Relaxed surfaces of Y3SnTe2 (C2/c)

Miller indices refer to the conventional cell with roughly a = 7.6 Å, b = 13.2 Å, c = 7.6 Å, beta = 109.5°. A slab's termination, or an adsorbate's site, needn't be the most stable one. Unless it was free, the lattice is the bulk crystal's, which may come from another functional.

A (10-1) slab (8 Sn, 16 Te and 24 Y atoms), relaxed in r2SCAN+rVV10:
48
Lattice="8.7296 0 0 0 13.089 0 0 0 24.7288" pbc="T T F"
Te 3.276 3.214 7.546
Te 7.64 3.33 7.546
Sn 3.259 7.678 7.519
Sn 7.624 11.955 7.519
Te 7.656 7.606 7.631
Te 3.292 12.027 7.631
Y 1.008 1.026 7.944
Y 5.373 5.519 7.944
Y 1.089 9.826 7.886
Y 5.453 9.807 7.886
Y 5.558 1.018 7.954
Y 1.193 5.527 7.954
Y 3.35 7.58 10.665
Y 7.715 12.053 10.665
Y 3.273 3.269 10.75
Y 7.638 3.276 10.75
Y 7.558 7.577 10.826
Y 3.194 12.056 10.826
Sn 1.09 1.148 10.879
Te 5.453 1.075 10.944
Sn 5.455 5.397 10.879
Te 1.088 5.47 10.944
Te 1.087 9.755 10.879
Te 5.452 9.879 10.879
Te 7.63 3.21 13.85
Te 3.265 3.334 13.85
Te 3.264 7.619 13.785
Sn 7.627 7.692 13.85
Sn 3.263 11.941 13.85
Te 7.629 12.014 13.785
Y 1.159 1.033 13.903
Y 5.524 5.512 13.903
Y 1.08 9.82 13.979
Y 5.445 9.813 13.979
Y 5.368 1.036 14.064
Y 1.003 5.509 14.064
Y 3.264 3.263 16.843
Y 7.629 3.282 16.843
Y 3.16 7.562 16.775
Y 7.709 7.57 16.784
Y 3.344 12.063 16.784
Y 7.525 12.071 16.775
Te 1.061 1.062 17.098
Te 5.426 5.483 17.098
Sn 5.458 1.134 17.209
Sn 1.093 5.411 17.209
Te 5.442 9.759 17.183
Te 1.077 9.875 17.183

A (131) slab (8 Sn, 16 Te and 24 Y atoms), relaxed in r2SCAN+rVV10:
48
Lattice="9.756 0 0 3.9043 11.7369 0 0 0 24.7514" pbc="T T F"
Sn 9.778 4.89 7.539
Te 1.921 0.973 7.618
Sn 5.808 2.961 7.599
Te 3.942 6.87 7.59
Te 7.804 8.851 7.575
Te 11.701 10.762 7.576
Y 4.899 0.127 7.938
Y 8.711 2.079 7.896
Y 2.911 3.931 7.894
Y 6.898 5.787 7.926
Y 10.707 7.742 7.989
Y 4.876 9.787 8.012
Y 9.768 4.971 10.678
Y 1.938 0.927 10.827
Y 5.851 2.956 10.76
Y 3.836 6.947 10.783
Y 7.806 8.809 10.775
Y 11.764 10.669 10.772
Te 4.915 0.007 10.899
Te 8.783 1.962 10.882
Te 2.919 3.921 10.883
Te 6.789 5.891 10.939
Sn 10.692 7.847 10.938
Sn 4.914 9.784 10.91
Sn 1.918 0.997 13.841
Sn 5.895 2.935 13.813
Te 9.799 4.89 13.812
Te 3.912 6.86 13.868
Te 7.804 8.819 13.87
Y 4.893 9.854 13.925
Te 11.673 10.774 13.853
Y 4.824 0.112 13.979
Y 8.782 1.972 13.976
Y 2.996 3.834 13.968
Y 10.737 7.825 13.992
Y 6.82 5.81 14.073
Y 1.955 0.994 16.739
Y 5.881 3.039 16.763
Y 9.69 4.994 16.826
Y 11.688 10.654 16.814
Y 3.92 6.85 16.858
Y 7.876 8.702 16.855
Te 4.91 9.808 17.133
Te 4.887 0.019 17.175
Te 8.784 1.931 17.176
Te 2.89 3.911 17.161
Sn 6.81 5.891 17.213
Sn 10.78 7.82 17.153
